Relaxed structures: amorphous SiO2/HfO2 with an oxide layer of 75% Ti and 25% Sc

Each slab has the added oxide between SiO2 below and HfO2 above. Learned potentials melted, quenched and relaxed it. DFT then relaxed only its middle, for up to 12 steps.

A slab (Hf24O111Sc2Si24Ti6), relaxed in r2SCAN:
167
Lattice="10.5 0 0 0 10.5 0 0 0 29" pbc="T T F"
O 1.223 1.496 5.438
O 0.797 4.043 5.431
O 8.543 4.627 5.407
O 10.306 6.548 5.429
O 3.434 2.932 5.722
O 5.775 4.204 5.668
O 0.224 9.252 5.767
Si 10.056 5 5.911
Si 1.808 2.898 6.047
Si 1.114 0.074 6.219
Si 7.151 4.893 6.231
O 6.842 6.506 6.263
O 2.092 7.518 6.259
Si 0.482 7.724 6.311
O 2.669 10.062 6.272
Si 4.738 3.371 6.625
O 4.549 8.046 6.569
Si 3.081 8.616 6.907
Si 5.918 7.465 7.2
O 5.706 2.26 7.395
O 10.038 4.964 7.542
O 0.391 0.531 7.587
O 1.788 3.089 7.684
O 7.397 4.171 7.678
O 6.677 8.809 7.682
O 8.363 1.619 7.772
O 4.088 4.281 7.821
O 0.072 7.45 7.886
Si 7.131 2.637 8.162
Si 9.507 0.617 8.395
O 1.87 5.605 8.546
O 5.611 6.534 8.492
O 2.691 8.867 8.472
O 8.942 9.605 8.499
Si 2.647 4.184 8.557
Si 0.286 5.98 8.567
Si 7.537 9.067 9.027
O 6.872 2.466 9.711
O 9.905 1.148 9.89
Si 5.78 7.059 10.006
O 7.339 7.753 10.013
O 6.755 10.166 9.959
O 2.709 3.84 10.106
O 10.418 5.949 10.129
Si 3.047 8.617 10.06
O 4.597 8.121 10.249
O 2.065 7.483 10.657
O 2.921 9.972 10.922
O 5.786 5.891 11.087
Si 6.329 2.659 11.195
O 4.818 3.092 11.318
Si 0.688 6.869 11.262
Si 9.87 0.756 11.452
Si 3.242 3.328 11.532
O 10.154 8.097 11.47
O 8.67 10.127 11.613
Si 7.018 10.316 11.559
O 2.499 1.936 11.76
O 7.29 3.795 11.787
O 6.468 1.249 11.997
O 0.705 0.172 12.095
Si 2.336 0.384 12.148
O 8.168 6.232 12.091
Si 6.863 5.299 12.157
Ti 8.506 7.999 12.175
O 9.242 1.97 12.344
O 6.716 9.077 12.565
O 2.999 4.345 12.746
O 0.952 6.135 12.661
O 3.022 0.134 13.566
O 6.276 5.242 13.633
Si 8.789 1.855 13.893
Ti 2.284 5.613 13.867
O 8.762 8.083 13.914
O 3.718 6.702 14.231
O 7.832 0.58 14.292
O 7.844 3.016 14.575
O 10.158 1.69 14.705
Ti 7.077 9.152 14.738
O 6.16 7.584 15.053
O 4.931 2.161 15.193
O 1.11 7.379 15.298
Sc 3.552 0.762 15.377
O 1.88 4.767 15.373
Hf 7.005 4.822 15.379
Si 4.697 6.984 15.478
O 5.768 10.166 15.544
Sc 9.669 7.374 15.607
Hf 6.635 1.571 15.751
O 8.743 5.551 15.928
O 1.627 10.226 15.959
O 2.121 2.193 16.067
O 5.192 5.534 16.146
O 8.366 9.039 16.075
Ti 0.579 1.308 16.181
O 3.932 8.028 16.502
Hf 1.887 8.443 16.702
O 6.829 3.415 16.928
Hf 1.891 3.991 17.218
O 10.472 2.976 17.279
O 10.362 8.211 17.472
O 3.827 0.251 17.621
O 7.238 0.759 17.573
O 10.257 0.472 17.7
O 3.745 3.091 17.657
O 0.255 5.489 17.789
Hf 8.979 4.516 17.926
O 3.332 5.524 17.933
Hf 5.175 4.449 18.047
O 7.111 5.659 17.982
Hf 8.747 9.561 18.027
O 6.797 8.736 18.09
Ti 5.115 9.519 18.255
O 2.041 7.905 18.732
Hf 3.484 1.665 19.148
O 1.763 2.899 19.117
O 8.747 2.918 19.204
Hf 0.115 6.925 19.225
Hf 0.131 1.72 19.266
Hf 7.12 1.751 19.312
Hf 6.902 7.096 19.311
O 4.776 8.062 19.262
O 5.455 2.858 19.379
Ti 3.298 6.67 19.37
O 8.783 8.045 19.415
O 5.342 0.244 19.676
O 1.779 0.487 19.736
O 8.994 5.557 19.69
O 5.21 5.651 19.732
O 8.722 0.331 19.756
O 1.75 5.742 19.889
O 0.022 1.529 21.387
O 3.529 1.526 21.382
O 7.034 1.526 21.382
O 0.032 6.781 21.396
O 3.538 6.78 21.387
O 7.033 6.779 21.391
O 0.03 4.255 21.585
O 3.533 4.252 21.573
O 7.032 4.251 21.582
O 0.028 9.501 21.588
O 3.529 9.5 21.581
O 7.032 9.498 21.583
Hf 1.779 0.118 21.87
Hf 5.281 0.114 21.864
Hf 8.778 0.118 21.871
Hf 1.783 5.371 21.871
Hf 5.283 5.37 21.87
Hf 8.78 5.371 21.877
Hf 0.029 2.783 22.972
Hf 3.531 2.783 22.964
Hf 7.029 2.778 22.968
Hf 0.03 8.034 22.981
Hf 3.531 8.032 22.974
Hf 7.03 8.031 22.978
O 1.778 1.491 23.338
O 5.281 1.487 23.334
O 8.776 1.488 23.345
O 1.789 6.739 23.346
O 5.282 6.736 23.347
O 1.784 3.931 23.393
O 5.278 3.928 23.394
O 8.778 3.93 23.401
O 8.78 6.738 23.353
O 1.78 9.182 23.402
O 5.28 9.18 23.398
O 8.778 9.182 23.406

A slab (Hf24O111Sc2Si24Ti6), relaxed in r2SCAN:
167
Lattice="10.5 0 0 0 10.5 0 0 0 29" pbc="T T F"
O 4.267 8.167 5.316
O 4.216 2.88 5.444
O 5.078 5.465 5.37
O 3.462 0.288 5.559
O 1.594 2.156 5.838
O 9.48 2.924 5.756
O 6.843 3.628 5.808
Si 5.203 6.975 5.995
O 1.657 8.867 5.955
Si 3.172 1.799 6.115
Si 5.261 3.991 6.069
O 6.788 7.422 6.098
Si 3.259 9.254 6.066
O 10.28 0.239 6.191
O 8.656 5.58 6.279
O 9.494 8.159 6.327
Si 0.085 1.847 6.387
Si 8.335 3.964 6.383
Si 0.212 9.227 6.678
Si 8.275 7.118 6.759
O 4.516 6.729 7.435
O 3.715 9.208 7.637
O 3.427 1.845 7.726
O 4.916 3.97 7.682
O 0.013 2.103 7.989
O 8.313 3.641 7.964
O 0.502 9.185 8.297
O 8.092 7.309 8.38
Si 3.869 7.798 8.434
O 10.337 6.473 8.515
Si 4.4 2.756 8.655
Si 9.313 2.744 8.857
O 2.362 7.375 8.862
O 5.733 1.923 9.05
Si 9.749 8.149 8.989
O 8.411 1.698 9.631
O 8.809 9.377 9.579
O 10.095 3.882 9.778
Si 10.096 5.572 9.798
O 4.661 7.978 9.875
O 3.746 3.345 10.034
Si 6.859 1.594 10.171
Si 1.597 7.196 10.295
O 0.16 7.939 10.432
O 1.062 5.594 10.61
O 6.764 0.054 10.706
O 8.819 5.904 10.699
Si 8.072 9.612 10.962
O 6.767 2.682 11.33
O 0.432 1.719 11.412
Si 4.165 8.168 11.424
Ti 0.659 3.523 11.471
O 2.603 7.648 11.464
Si 3.788 3.312 11.671
O 7.746 8.199 11.702
O 4.229 9.75 11.822
Si 8.28 6.701 12.01
O 8.973 10.458 12.032
O 4.134 1.808 12.128
O 2.286 3.653 12.192
Si 10.357 0.609 12.458
O 4.748 4.345 12.468
O 9.878 3.82 12.646
O 7.114 5.805 12.632
O 4.872 7.395 12.633
O 0.989 9.957 12.652
Sc 6.754 3.893 12.79
Si 4.308 0.425 12.903
O 9.532 6.701 13.094
O 5.658 0.499 13.813
O 10.087 1.329 13.94
Sc 4.756 5.957 13.906
O 3.115 0.225 13.99
Si 1.855 9.732 13.986
O 7.379 2.471 14.285
Ti 9.909 3.233 14.43
O 2.205 8.236 14.532
Si 9.307 6.334 14.655
O 6.12 4.636 14.755
Si 6.604 1.166 14.934
O 8.8 4.775 14.9
O 1.002 3.81 14.95
O 8.19 7.364 15.173
O 0.851 10.034 15.239
O 3.29 5.414 15.286
O 7.649 10.452 15.375
O 0.25 6.491 15.482
O 5.35 7.038 15.764
Ti 7.08 3.763 15.905
Hf 6.75 8.487 15.875
Hf 9.706 0.424 16.046
O 9.23 2.476 16.016
Ti 1.639 5.123 16.074
Ti 1.207 8.244 16.121
O 5.965 2.016 16.228
O 5.131 9.73 16.297
O 9.941 8.912 16.852
O 2.23 6.797 17.107
Hf 4.293 6.143 17.23
O 5.654 4.402 17.252
O 0.487 1.218 17.408
O 2.217 9.218 17.375
O 8.132 4.228 17.526
O 3.075 4.339 17.531
O 0.54 4.393 17.594
O 3.349 1.065 17.726
O 7.369 8.18 17.701
Ti 4.137 9.825 17.735
O 8.494 0.953 17.82
Hf 4.398 2.772 17.851
Hf 9.672 2.811 18.049
O 4.327 7.97 18.304
Hf 9.427 8.341 18.725
O 0.309 7 18.947
O 5.57 6.076 19.037
O 5.662 10.055 18.958
Hf 1.593 0.777 19.082
O 5.887 2.617 19.12
Hf 6.974 4.601 19.105
Hf 2.053 7.959 19.123
Hf 7.139 0.94 19.226
Hf 1.802 4.357 19.206
O 0.42 9.614 19.339
Hf 6.264 7.969 19.359
O 0.611 2.637 19.503
O 3.176 2.873 19.597
O 8.056 6.435 19.63
O 8.335 2.812 19.684
O 2.849 6.13 19.679
O 3.009 9.797 19.706
O 8.106 9.592 19.758
O 1.79 1.001 21.313
O 7.04 0.998 21.313
O 1.79 4.499 21.314
O 7.038 4.5 21.315
O 1.79 8 21.312
O 7.04 7.996 21.312
O 4.318 1.001 21.514
O 9.57 0.997 21.513
O 4.318 4.503 21.513
O 9.568 4.495 21.514
O 4.319 8.001 21.511
O 9.569 7.998 21.51
Hf 8.457 2.746 21.799
Hf 3.208 2.751 21.797
Hf 8.458 6.247 21.797
Hf 3.207 6.252 21.798
Hf 3.207 9.75 21.798
Hf 8.458 9.749 21.797
Hf 0.546 0.996 22.9
Hf 5.793 0.999 22.9
Hf 0.544 4.495 22.9
Hf 5.793 4.5 22.901
Hf 0.543 7.996 22.899
Hf 5.795 7.999 22.899
O 1.841 2.748 23.271
O 7.088 2.748 23.269
O 9.9 2.745 23.325
O 4.647 2.752 23.326
O 9.901 6.247 23.322
O 1.842 6.25 23.271
O 4.65 6.253 23.325
O 7.092 6.251 23.272
O 1.841 9.748 23.271
O 4.649 9.749 23.324
O 9.9 9.746 23.324
O 7.09 9.751 23.269

A slab (Hf24O111Sc2Si24Ti6), relaxed in r2SCAN:
167
Lattice="10.5 0 0 0 10.5 0 0 0 29" pbc="T T F"
O 6.141 0.869 5.273
O 4.824 8.987 5.394
O 6.362 3.542 5.499
O 5.346 5.989 5.451
O 8.602 1.873 5.56
O 3.577 0.885 5.893
Si 7.016 2.098 5.9
Si 4.957 0.007 6.001
O 0.947 1.643 6.034
O 10.083 3.88 6.022
O 1.465 5.712 6.127
O 9.335 6.486 6.084
Si 5.143 7.518 6.061
Si 9.977 2.309 6.369
Si 5.979 4.816 6.429
O 6.708 7.78 6.541
Si 10.425 5.354 6.579
Si 2.174 0.802 6.714
O 1.809 9.721 6.685
O 3.753 7.246 6.924
Si 7.979 6.825 6.959
O 7.331 5.355 7.148
Si 2.366 6.455 7.278
O 6.782 2.084 7.512
O 5.356 10.391 7.598
O 5.014 4.557 7.71
O 1.222 7.476 7.823
O 9.706 1.882 7.915
Si 1.21 9.049 8.033
O 10.347 5.186 8.194
O 2.41 1.189 8.31
O 8.545 7.534 8.279
O 10.334 9.829 8.308
Si 6.513 0.741 8.369
O 2.702 5.34 8.405
O 7.905 10.429 8.388
Si 9.359 0.531 8.749
Si 4.13 4.897 9.026
O 2.203 9.325 9.329
Si 2.912 0.216 9.488
Si 10.339 5.186 9.822
Si 8.203 7.17 9.82
O 6.165 1.134 9.855
O 4.555 6.217 9.868
O 4.1 3.609 10.038
O 7.099 6.006 10.089
O 9.636 3.778 10.154
O 9.472 1.072 10.27
O 9.539 6.491 10.356
O 7.684 8.545 10.476
O 3.954 0.31 10.613
O 1.225 5.438 10.631
Si 9.623 2.486 11.146
Si 5.475 0.728 11.247
Ti 5.726 6.139 11.259
Si 4.36 3.42 11.675
O 0.633 2.414 11.751
O 5.205 2.073 12.031
Si 7.258 8.757 12.043
O 6.257 10.067 12.003
O 5.304 4.646 12.144
O 8.457 2.698 12.212
Si 1.38 6.064 12.156
O 2.883 6.608 12.341
O 2.966 3.273 12.418
O 6.339 7.452 12.392
O 0.41 7.326 12.517
O 8.658 8.685 12.769
Si 1.422 3.23 12.932
O 2.663 9.785 13.01
O 0.955 4.781 13.089
Ti 2.96 8.1 13.576
Si 10.001 8.205 13.557
O 7.88 0.805 14.113
Ti 7.957 2.611 14.053
O 4.601 8.147 14.138
O 0.235 9.496 14.189
O 1.213 2.38 14.273
Sc 2.056 0.486 14.421
O 6.287 2.927 14.81
O 7.472 5.829 14.838
O 9.752 7.348 14.921
O 3.765 1.473 14.98
O 7.156 8.913 14.978
O 9.287 3.039 15.094
Hf 6.065 7.19 15.107
O 2.033 7.585 15.063
Si 7.623 10.368 15.397
O 4.701 5.883 15.806
Ti 5.067 2.138 15.903
O 2.097 4.252 15.97
Ti 0.545 3.425 16.058
Hf 0.28 8.714 16.229
O 1.733 10.242 16.236
O 6.36 0.562 16.273
O 9.029 10.348 16.262
Sc 2.682 6.124 16.402
Hf 8.692 6.083 16.395
O 10.235 4.886 16.651
O 6.656 7.158 17.114
O 4.757 3.494 17.233
O 1.226 7.34 17.421
O 9.11 7.805 17.4
O 0.569 2.131 17.602
Hf 5.609 5.373 17.699
O 4.17 1.143 17.81
O 7.677 4.941 17.859
O 7.728 2.023 18.048
Hf 2.278 0.37 18.104
Hf 9.389 0.783 18.11
O 3.912 6.361 18.075
Hf 6.17 0.407 18.35
O 0.312 9.792 18.352
O 5.587 9.114 18.774
O 7.972 9.948 18.817
Hf 7.645 7.951 18.968
O 2.751 9.227 18.968
Hf 4.115 2.894 19.223
O 2.327 3.941 19.167
Hf 0.732 7.925 19.274
Hf 7.795 3.517 19.364
O 5.76 4.148 19.428
O 9.75 4.165 19.446
Hf 4.142 7.816 19.392
Ti 0.719 3.138 19.501
O 6.024 6.805 19.722
O 2.339 1.543 19.766
O 5.755 1.591 19.849
O 9.396 7.171 19.812
O 9.652 1.644 19.859
O 2.314 6.906 19.924
O 0.671 8.106 21.45
O 4.166 8.109 21.45
O 7.674 8.107 21.447
O 0.672 2.857 21.455
O 4.166 2.859 21.453
O 7.674 2.857 21.452
O 0.675 0.33 21.644
O 4.174 0.334 21.644
O 7.675 0.332 21.645
O 0.677 5.579 21.645
O 4.174 5.583 21.645
O 7.676 5.581 21.639
Hf 5.925 1.449 21.936
Hf 9.426 1.448 21.937
Hf 2.424 1.451 21.937
Hf 2.424 6.7 21.936
Hf 5.926 6.698 21.931
Hf 9.427 6.698 21.932
Hf 0.675 4.113 23.039
Hf 4.174 4.116 23.036
Hf 7.676 4.115 23.032
Hf 0.674 9.362 23.034
Hf 4.173 9.365 23.034
Hf 7.675 9.361 23.032
O 2.423 2.824 23.409
O 5.923 2.824 23.404
O 9.425 2.821 23.407
O 2.422 8.073 23.405
O 5.924 8.072 23.399
O 9.424 8.07 23.402
O 2.425 0.015 23.463
O 5.924 0.013 23.462
O 9.425 0.011 23.464
O 2.427 5.266 23.466
O 5.927 5.264 23.459
O 9.424 5.264 23.461

A slab (Hf24O111Sc2Si24Ti6), relaxed in r2SCAN:
167
Lattice="10.5 0 0 0 10.5 0 0 0 29" pbc="T T F"
O 1.266 4.502 5.285
O 0.423 7.21 5.394
O 9.204 5.132 5.462
O 2.024 1.841 5.611
O 6.231 4.824 5.65
O 7.524 7.031 5.719
O 1.295 9.807 5.678
Si 0.225 5.643 5.85
O 9.134 9.117 5.833
O 6.347 9.361 5.8
O 3.734 3.728 5.994
Si 2.143 3.384 6.114
Si 7.704 5.474 6.057
Si 0.193 8.676 6.119
O 3.873 10.435 6.202
Si 2.305 0.413 6.344
Si 7.675 8.526 6.28
Si 4.957 4.532 6.679
Si 5.14 9.681 6.875
O 4.251 5.845 7.317
O 0.579 5.734 7.444
O 7.866 5.01 7.605
O 4.654 8.32 7.615
O 1.551 3.405 7.656
O 0.396 8.59 7.71
O 2.048 0.667 7.928
O 5.615 3.677 7.896
O 7.579 8.41 7.906
O 5.914 10.472 8.077
O 7.849 2.363 8.345
Si 7.139 3.821 8.425
Si 4.088 7.032 8.405
Si 1.022 4.642 8.568
O 2.556 7.418 8.755
O 10.299 1.342 8.94
Si 7.001 9.549 8.9
Si 1.189 8.236 9.058
Si 1.228 0.68 9.305
Si 8.767 1.477 9.424
O 8.221 10.467 9.376
O 10.227 4.535 9.533
O 2.254 4.86 9.625
O 4.979 6.609 9.629
O 7.154 4.391 9.949
O 0.239 7.174 9.939
O 1.273 9.636 9.857
O 6.193 9.171 10.251
O 1.881 1.598 10.463
Si 10.318 5.754 10.619
O 4.07 0.28 11.026
O 8.792 1.956 10.995
Si 5.037 6.792 11.221
O 3.868 2.925 11.38
Ti 2.7 4.557 11.426
Si 7.364 5.149 11.363
Si 5.108 9.598 11.389
O 8.933 5.649 11.468
Si 3.089 1.47 11.551
O 6.582 6.562 11.574
O 4.335 8.184 11.615
O 0.914 5.391 11.785
O 4.183 5.544 11.822
O 10.219 0.198 12.431
O 6.665 4.146 12.442
Si 9.164 1.435 12.506
O 5.831 9.999 12.747
O 2.468 1.331 13.039
Ti 5.006 3.681 13.078
O 1.928 9.1 13.076
O 2.774 4.038 13.195
O 10.006 8.112 13.181
O 7.845 0.994 13.294
Si 0.352 9.448 13.298
O 9.775 2.643 13.419
Sc 10.43 6.232 13.5
O 5.393 1.989 13.605
Si 6.346 0.663 13.741
O 8.573 5.915 14.177
O 1.806 6.48 14.18
O 4.658 7.357 14.154
O 4.877 4.665 14.611
Hf 2.825 8.132 14.594
Hf 1.983 1.092 14.942
O 0.403 4.452 14.87
O 0.443 10.014 14.878
Si 9.873 3.179 14.971
Hf 2.447 4.612 15.052
O 6.309 0.057 15.229
O 3.402 10.215 15.225
Ti 5.1 6.367 15.539
O 2.644 2.744 15.676
O 8.595 3.757 15.751
O 0.055 1.984 15.866
Ti 8.497 5.666 15.867
O 3.417 5.926 16.231
O 6.849 6.5 16.288
Ti 4.923 9.931 16.252
O 1.976 8.1 16.425
O 9.765 6.998 16.469
O 4.628 8.14 16.563
Sc 0.177 9.029 16.691
O 1.286 0.126 17.626
O 9.129 10.181 17.592
O 4.782 0.418 17.681
Hf 10.227 1.522 17.915
O 8.395 5.349 18.032
O 1.462 5.551 18.037
Hf 2.991 7.041 18.002
O 4.952 6.091 18.185
Hf 6.853 6.901 18.386
Hf 10.16 6.516 18.467
O 0.853 8.127 18.703
O 8.665 2.299 18.76
O 0.728 2.969 18.842
O 6.395 8.795 18.758
O 8.666 7.813 19.107
O 3.409 8.687 19.118
O 3.24 3.424 19.325
O 6.329 3.374 19.29
Hf 8.307 9.794 19.396
Hf 1.654 9.851 19.481
Hf 4.931 10.101 19.484
Hf 8.15 3.983 19.554
Ti 1.684 4.307 19.55
Hf 4.815 4.562 19.564
O 10.226 0.251 19.902
O 6.726 0.433 20.043
O 10.175 5.321 20.038
O 6.718 5.799 20.046
O 3.093 5.89 19.993
O 3.183 0.539 20.054
O 1.433 4.479 21.641
O 4.937 4.471 21.645
O 8.433 4.474 21.642
O 1.428 9.725 21.641
O 4.935 9.722 21.646
O 8.425 9.725 21.645
O 1.434 1.75 21.843
O 4.934 1.746 21.85
O 8.431 1.75 21.845
O 1.431 7.002 21.827
O 4.931 6.996 21.835
O 8.429 6.999 21.831
Hf 3.181 0.635 22.137
Hf 6.682 0.633 22.138
Hf 10.181 0.635 22.131
Hf 3.179 5.882 22.125
Hf 6.681 5.88 22.125
Hf 10.18 5.884 22.119
Hf 1.434 3.221 23.227
Hf 4.935 3.218 23.232
Hf 8.435 3.221 23.229
Hf 1.43 8.466 23.221
Hf 4.932 8.463 23.225
Hf 8.43 8.464 23.224
O 3.181 4.509 23.597
O 6.685 4.508 23.6
O 10.183 4.51 23.593
O 10.181 7.314 23.647
O 3.176 9.754 23.599
O 6.679 9.752 23.605
O 10.176 9.755 23.596
O 3.183 2.069 23.664
O 6.685 2.067 23.666
O 10.185 2.069 23.658
O 3.178 7.314 23.651
O 6.68 7.312 23.652

A slab (Hf24O111Sc2Si24Ti6), relaxed in r2SCAN:
167
Lattice="10.5 0 0 0 10.5 0 0 0 29" pbc="T T F"
O 4.432 2.27 5.255
O 1.666 3.479 5.372
O 6.175 0.134 5.54
O 9.395 3.806 5.599
O 7.003 2.709 5.673
O 8.606 9.774 5.924
Si 5.783 1.675 5.982
Si 3.135 2.977 5.988
O 7.207 5.324 6.215
O 6.801 7.912 6.197
O 0.163 8.031 6.247
Si 0.353 3.848 6.323
Si 7.929 3.869 6.325
Si 7.053 9.508 6.366
O 0.58 0.2 6.48
O 3.737 4.37 6.553
O 2.503 6.864 6.699
Si 10.016 9.482 6.663
O 0.433 5.36 6.94
O 2.725 1.775 6.993
Si 6.63 6.561 7.102
Si 0.928 6.899 7.153
Si 3.577 5.791 7.299
O 5.041 6.431 7.39
Si 1.262 1.297 7.483
O 0.365 2.667 7.47
O 5.627 1.62 7.616
O 8.175 3.65 7.912
O 6.676 9.743 7.939
O 9.646 9.429 8.231
O 7.392 6.573 8.546
Si 6.426 0.661 8.674
O 2.892 5.455 8.73
O 0.65 7.372 8.708
O 1.536 0.612 8.912
O 7.923 1.244 8.937
Si 7.976 2.832 9.301
Si 10.28 8.526 9.416
O 5.506 0.404 9.904
O 6.562 3.268 10.039
Si 8.017 6.736 10.044
O 8.99 8.007 10.216
Si 3.339 5.292 10.252
O 9.15 2.979 10.406
O 3.942 3.781 10.352
O 8.948 5.468 10.394
O 0.845 9.202 10.418
Si 1.613 0.129 10.458
O 4.525 6.371 10.469
O 3.186 0.068 10.953
Si 5.33 3.398 11.104
O 6.923 6.853 11.218
Si 4.729 0.495 11.276
Si 9.253 4.252 11.401
O 2.256 5.59 11.409
Si 5.527 6.255 11.734
O 0.989 0.811 11.779
O 5.012 1.989 11.858
O 0.183 4.333 12.12
O 5.596 4.658 12.116
O 5.325 9.818 12.195
O 8.164 4.179 12.606
Si 1.393 5.218 12.732
O 4.938 7.116 12.956
O 2.455 8.617 13.26
Ti 4.287 8.81 13.271
Hf 1.711 0.078 13.495
O 0.851 6.527 13.548
O 2.224 4.352 13.819
O 8.898 1.385 13.909
O 3.645 0.236 14.002
Si 8.2 4.526 14.186
O 1.064 1.986 14.284
O 8.185 6.126 14.414
Si 9.99 2.284 14.653
O 0.627 9.483 14.736
O 9.589 3.858 14.754
Ti 1.228 7.768 14.839
O 4.4 3.029 14.912
O 8.155 9.063 14.854
O 6.939 3.889 15.011
O 4.972 8.806 14.999
Ti 2.547 3.061 15.08
O 4.883 5.557 15.311
Sc 8.181 0.43 15.486
Si 5.434 4.051 15.595
Ti 8.334 7.514 15.584
Hf 4.541 0.155 15.908
O 2.778 7.415 15.914
Ti 4.686 7.178 15.99
O 6.332 1.057 16.052
O 2.903 1.285 16.137
O 10.158 7.36 16.058
O 9.826 1.663 16.16
O 6.567 7.381 16.398
O 2.062 3.589 16.715
O 5.381 3.781 17.238
O 4.282 9.214 17.447
O 8.172 0.713 17.841
O 8.312 8.522 17.806
O 8.199 3.29 17.906
O 8.29 6.098 17.921
O 4.765 6.563 17.893
O 1.166 8.773 17.885
O 4.671 1.17 17.994
Hf 2.835 2.094 17.978
O 1.269 6.204 17.989
O 1.128 1.113 18.125
Hf 9.801 2.013 18.131
Hf 6.529 2.126 18.094
Ti 6.794 7.339 18.235
Hf 10.117 7.441 18.196
Sc 2.826 7.614 18.18
O 3.098 3.745 19.18
O 10.285 3.658 19.224
Hf 4.794 4.937 19.273
Hf 8.283 4.717 19.364
Hf 1.372 4.914 19.429
O 6.36 8.821 19.358
Hf 8.188 9.92 19.415
Hf 1.213 10.043 19.441
Hf 4.624 10.071 19.357
O 6.364 3.631 19.574
O 2.979 8.924 19.714
O 9.956 8.87 19.708
O 2.97 0.939 19.84
O 6.503 0.867 19.808
O 6.55 6.145 19.783
O 9.813 0.889 19.86
O 9.987 6.115 19.873
O 3.065 6.173 19.878
O 1.231 4.996 21.507
O 4.73 4.998 21.505
O 8.24 4.997 21.507
O 1.232 10.246 21.506
O 4.734 10.25 21.506
O 8.24 10.245 21.507
O 1.232 2.274 21.703
O 4.729 2.277 21.699
O 8.229 2.274 21.704
O 1.228 7.524 21.706
O 4.728 7.525 21.703
O 8.226 7.523 21.705
Hf 2.98 1.162 21.99
Hf 6.478 1.164 21.991
Hf 9.98 1.161 21.99
Hf 2.977 6.413 21.992
Hf 6.476 6.413 21.993
Hf 9.978 6.411 21.993
Hf 1.231 3.747 23.091
Hf 4.729 3.748 23.09
Hf 8.232 3.748 23.091
Hf 1.229 8.998 23.092
Hf 4.729 8.999 23.091
Hf 8.229 8.997 23.092
O 2.981 2.602 23.516
O 6.477 2.603 23.515
O 9.981 2.601 23.514
O 2.979 5.044 23.464
O 6.48 5.042 23.462
O 9.982 5.042 23.466
O 2.98 7.853 23.517
O 6.475 7.851 23.519
O 9.977 7.851 23.516
O 2.979 10.293 23.463
O 6.481 10.293 23.461
O 9.981 10.291 23.464
